Relaxed point defects in SbAsCa3 (Pnma)

Each is one defect in a periodic cell, named by the atoms that it adds and removes. Nearby atoms may have rearranged, and its site needn't be the most stable one. Unless it was free, the lattice is the bulk crystal's, which may come from another functional.

One interstitial H atom (As12Ca36HSb12, charge +1), loosely relaxed in r2SCAN+rVV10:
61
Lattice="-7.9305 0 7.4899 0 -10.628 7.4899 7.9305 10.628 7.4899" pbc="T T T"
As 0.011 0 3.705
Ca 0.479 -2.729 4.71
H 0.214 1.209 4.731
Ca 2.563 0.544 5.143
Ca 2.428 4.641 5.152
Ca -1.557 -6.012 6.06
Ca -1.582 0.566 6.116
Ca -3.522 -2.673 6.563
Sb 0.569 2.555 7.24
Sb 0.581 -8.004 7.306
As -3.969 -5.314 7.517
As -3.962 -0.002 7.487
As 3.966 5.315 7.488
Sb -0.567 -2.605 7.635
Ca -4.407 2.668 8.413
Ca 3.508 2.652 8.417
Ca 1.56 -4.615 8.898
Ca 1.563 -0.651 8.907
Ca -6.332 -0.582 8.864
Ca 1.584 6.056 8.96
Ca -2.423 -4.557 9.799
Ca -2.41 -0.612 9.814
Ca 5.506 5.988 9.824
Ca 5.381 10.064 9.825
Ca -0.492 -7.896 10.211
Ca -0.443 2.658 10.252
Sb 3.415 -2.676 11.069
Sb -4.545 -2.569 11.064
Sb 3.393 8.001 11.101
As -7.915 -5.346 11.244
As -0.009 -5.292 11.208
As 0.019 0.01 11.219
As 0 5.319 11.241
Sb -3.374 -8.076 11.401
Sb -3.395 2.619 11.373
Sb 4.519 2.669 11.393
Ca 0.485 -2.644 12.182
Ca 0.445 7.971 12.248
Ca 2.422 0.68 12.646
Ca -5.514 -10.02 12.651
Ca -5.498 -6.067 12.657
Ca 2.415 4.628 12.681
Ca -1.521 -6.015 13.536
Ca -1.587 4.562 13.511
Ca -1.498 0.621 13.565
Ca 6.376 0.65 13.566
Ca -3.477 -2.668 14.027
Ca 4.428 -2.654 14.045
Sb 0.552 2.658 14.816
As -3.953 -5.322 14.947
As -3.928 -0.01 14.99
As 3.93 0.008 14.965
Sb -0.548 -2.659 15.139
Sb -0.576 8.101 15.276
Ca 3.478 2.663 15.932
Ca 1.507 -0.635 16.399
Ca 1.52 6.009 16.407
Ca -2.408 -4.633 17.271
Ca -2.419 -0.682 17.311
Ca -0.48 2.634 17.775
As -0.016 -0.02 18.742

One interstitial H atom (As24Ca72HSb24, charge -1), relaxed in r2SCAN+rVV10:
121
Lattice="7.9305 -10.628 -7.4899 -7.9305 -10.628 -7.4899 0 10.628 -14.9797" pbc="T T T"
Ca -0.233 -8.137 -27.088
As 0.042 -5.381 -26.227
As -0.187 -10.851 -26.067
Ca 2.472 -5.908 -24.77
Ca -1.536 -5.956 -23.904
Ca -1.57 -9.923 -23.83
Ca 4.445 -2.651 -23.435
Ca -3.56 -2.638 -23.359
Sb 0.58 -7.935 -22.65
As -3.971 -5.327 -22.457
As 3.948 -0.022 -22.478
As 3.996 -5.273 -22.442
As -3.975 0.04 -22.43
Sb -0.582 -2.696 -22.325
Sb -0.594 -13.343 -22.196
Ca 3.554 -7.974 -21.645
Ca 1.519 -11.257 -21.101
Ca 1.526 -0.692 -21.063
Ca 1.54 -4.681 -21.037
Ca -6.433 -0.516 -20.92
Ca -2.429 -4.669 -20.15
Ca -2.373 -0.713 -20.193
Ca -2.452 -11.323 -20.132
Ca 5.523 -4.61 -20.133
Ca 5.437 -0.685 -20.116
H -5.982 1.485 -19.778
Ca -0.454 -7.983 -19.68
Ca -0.4 2.662 -19.649
Sb 3.34 -2.7 -18.883
Sb -4.524 -2.633 -18.916
As 0.007 -15.968 -18.719
As -0.006 -10.637 -18.746
As -0.02 -5.331 -18.715
As 0.014 -0.015 -18.729
Sb 4.508 -8.003 -18.615
Sb 4.595 2.652 -18.583
Sb -3.395 -8.018 -18.549
Sb -3.224 2.812 -18.383
Ca 0.45 -13.3 -17.821
Ca 0.43 -2.671 -17.768
Ca -7.403 -2.728 -17.617
Ca -5.495 0.712 -17.574
Ca 2.436 -10.023 -17.326
Ca -5.515 -6.06 -17.286
Ca 2.425 -5.984 -17.318
Ca 2.448 0.654 -17.311
Ca 2.478 4.651 -17.319
Ca -1.576 -16.624 -16.44
Ca -1.533 -10.004 -16.407
Ca -1.539 -5.999 -16.392
Ca 6.386 -6.022 -16.401
Ca -1.56 0.719 -16.448
Ca -1.461 4.713 -16.358
Ca -3.493 -2.671 -15.962
Ca 4.457 -2.665 -15.956
Ca -3.522 -13.304 -15.915
Sb 0.493 -18.592 -15.189
Sb 0.568 -8.001 -15.141
As -4.019 -0.02 -15.097
Sb 0.586 2.628 -15.129
As 3.955 -10.661 -14.981
As -3.971 -10.648 -14.988
As -3.982 -5.322 -14.992
As 3.959 -5.325 -14.993
As 3.946 -0.024 -14.965
Sb -0.566 -13.279 -14.844
Sb -0.584 -2.705 -14.801
Sb -0.545 8.008 -14.825
Ca -4.429 -7.99 -14.057
Ca 3.516 -7.993 -14.063
Ca 3.504 2.646 -14.02
Ca 1.518 -15.272 -13.567
Ca 1.522 -11.277 -13.556
Ca 1.505 -0.672 -13.579
Ca -6.364 -4.653 -13.509
Ca 1.533 -4.689 -13.543
Ca 1.555 6.032 -13.526
Ca -2.404 -15.395 -12.658
Ca -2.434 -11.315 -12.665
Ca 5.515 -11.323 -12.671
Ca 5.497 -4.686 -12.656
Ca -2.461 -0.639 -12.737
Ca -2.452 -4.673 -12.65
Ca -0.478 -7.992 -12.185
Ca 7.479 -7.997 -12.158
Ca -0.46 2.651 -12.181
Sb -4.48 -13.336 -11.384
Sb 3.378 -13.287 -11.408
Sb 3.364 -2.691 -11.383
Sb -4.511 -2.632 -11.368
As -0.027 -0.017 -11.265
As -0.021 -10.641 -11.228
As -0.029 -5.347 -11.226
As 0.01 5.302 -11.215
Sb -3.421 -7.98 -11.101
Sb 4.517 -7.979 -11.094
Ca 0.413 -13.314 -10.326
Ca 0.398 -2.68 -10.319
Ca 2.415 -9.979 -9.816
Ca 2.405 -5.989 -9.805
Ca 2.41 0.597 -9.827
Ca -5.533 -9.934 -9.747
Ca -5.539 -6.052 -9.736
Ca 6.392 -10.01 -8.908
Ca -1.576 -9.95 -8.913
Ca -1.566 -6.021 -8.891
Ca -1.56 0.598 -8.937
Ca -3.553 -2.731 -8.362
Sb 0.588 -7.996 -7.654
Sb 0.549 2.587 -7.651
As 3.957 -5.327 -7.497
As -3.98 -5.423 -7.417
Sb -0.581 -2.677 -7.336
Ca 3.543 -7.99 -6.557
Ca -4.605 -8.042 -6.228
Ca 1.548 -4.654 -6.071
Ca 1.531 -0.668 -6.07
Ca -2.438 -4.734 -5.1
As 0.057 -5.301 -3.74
As 0.006 -0.028 -3.745
Ca 0.51 -2.663 -2.791

One interstitial H atom (As24Ca72HSb24, atomic moments summing to 0.5 μB), relaxed in r2SCAN+rVV10:
121
Lattice="7.9305 -10.628 -7.4899 -7.9305 -10.628 -7.4899 0 10.628 -14.9797" pbc="T T T"
Ca -0.376 -7.988 -27.104
As -0.002 -10.662 -26.199
As -0.01 -5.296 -26.168
Ca 2.401 -5.995 -24.753
Ca -1.516 -10.003 -23.867
Ca -1.552 -6.046 -23.888
Ca -3.447 -2.706 -23.566
Ca 4.42 -2.667 -23.446
Sb 0.58 -7.987 -22.606
As -3.968 -5.305 -22.491
As 3.964 -5.307 -22.47
As 3.985 -0.016 -22.47
Sb -0.572 -13.262 -22.277
Sb -0.555 -2.594 -22.28
Ca 3.539 -7.97 -21.538
Ca 1.517 -4.684 -21.062
Ca -6.409 -0.664 -21.062
Ca 1.542 -11.251 -21.029
Ca 1.642 -0.771 -20.968
Ca -2.414 -0.468 -20.287
Ca 5.517 -4.661 -20.159
Ca -2.418 -4.55 -20.189
Ca -2.442 -11.274 -20.117
Ca 5.528 -0.707 -20.143
Ca -0.593 2.652 -19.936
Ca -0.468 -7.961 -19.653
Sb 3.385 -2.7 -18.867
Sb -4.496 -2.57 -18.879
As 0.037 0.089 -18.776
As 0.03 -15.946 -18.721
As -0.009 -10.62 -18.698
As -0.023 -5.299 -18.734
Sb 4.537 -7.958 -18.555
Sb -3.402 -7.987 -18.547
Sb -3.451 2.683 -18.541
Sb 4.595 2.651 -18.525
Ca 0.44 -13.28 -17.767
Ca 0.391 -2.605 -17.849
Ca -7.428 -2.66 -17.739
Ca 2.414 -9.941 -17.286
Ca -5.492 -5.979 -17.292
Ca 2.437 -5.911 -17.328
Ca -5.468 0.609 -17.326
Ca 2.417 0.7 -17.28
Ca 2.397 4.607 -17.314
Ca -1.552 0.69 -16.469
Ca -1.503 -16.631 -16.418
Ca -1.564 -9.913 -16.404
Ca 6.4 -5.974 -16.413
Ca -1.543 -5.945 -16.404
Ca -1.549 4.622 -16.435
Ca -3.509 -2.643 -15.922
Ca 4.42 -2.642 -15.913
Ca -3.535 -13.262 -15.84
Sb 0.622 -18.586 -15.103
Sb 0.551 -7.939 -15.12
Sb 0.566 2.648 -15.115
As 3.922 -10.62 -14.963
As -3.969 -5.299 -14.972
As 3.978 -5.301 -14.986
As -3.957 0.002 -14.974
As 3.968 0.012 -14.963
As -3.954 -10.597 -14.94
Sb -0.566 -2.618 -14.854
Sb -0.587 -13.364 -14.774
Sb -0.597 7.96 -14.824
Ca 3.504 -7.954 -14.051
Ca -4.418 -7.946 -13.992
Ca 3.51 2.675 -14.019
Ca 1.521 -4.636 -13.629
Ca 1.515 -0.607 -13.575
Ca 1.558 6.025 -13.552
Ca 1.557 -15.392 -13.532
Ca 1.507 -11.298 -13.495
Ca -6.371 -4.611 -13.533
Ca -2.426 -4.619 -12.666
Ca 5.544 -4.647 -12.68
Ca -2.422 -0.635 -12.657
Ca -2.428 -15.353 -12.635
Ca -2.44 -11.257 -12.59
Ca 5.476 -11.239 -12.646
Ca 7.512 -7.975 -12.186
Ca -0.444 2.673 -12.157
Ca -0.443 -7.943 -12.13
Sb -4.561 -13.335 -11.518
Sb 3.378 -13.258 -11.418
Sb 3.43 -2.688 -11.352
Sb -4.531 -2.633 -11.368
As 0.021 -5.26 -11.295
As 0.009 0.02 -11.226
As 0.022 5.334 -11.231
As -0.021 -10.589 -11.133
Sb 4.588 -7.971 -11.115
Sb -3.37 -7.927 -11.027
Ca 0.474 -13.262 -10.26
Ca 0.462 -2.626 -10.31
Ca 2.552 -5.815 -10.013
Ca -5.523 -9.932 -9.865
Ca 2.454 -9.886 -9.795
Ca -5.484 -5.962 -9.78
Ca 2.414 0.683 -9.767
Ca 6.441 -9.985 -8.889
Ca -1.479 -5.806 -8.932
Ca -1.558 0.637 -8.905
Ca -1.531 -9.877 -8.715
Ca -3.563 -2.653 -8.383
Sb 0.84 -7.646 -7.799
Sb 0.574 2.651 -7.657
As -4.101 -10.8 -7.631
As 3.944 -5.37 -7.522
As -3.919 -5.342 -7.472
Sb -0.592 -2.634 -7.364
Ca -4.186 -8.089 -6.64
H -1.901 -9.03 -6.525
Ca 3.623 -8.023 -6.485
Ca 1.516 -4.649 -6.083
Ca 1.522 -0.67 -6.081
Ca -2.448 -4.622 -5.142
As -0.02 -5.355 -3.78
As -0.007 -0.021 -3.755
Ca 0.479 -2.685 -2.8
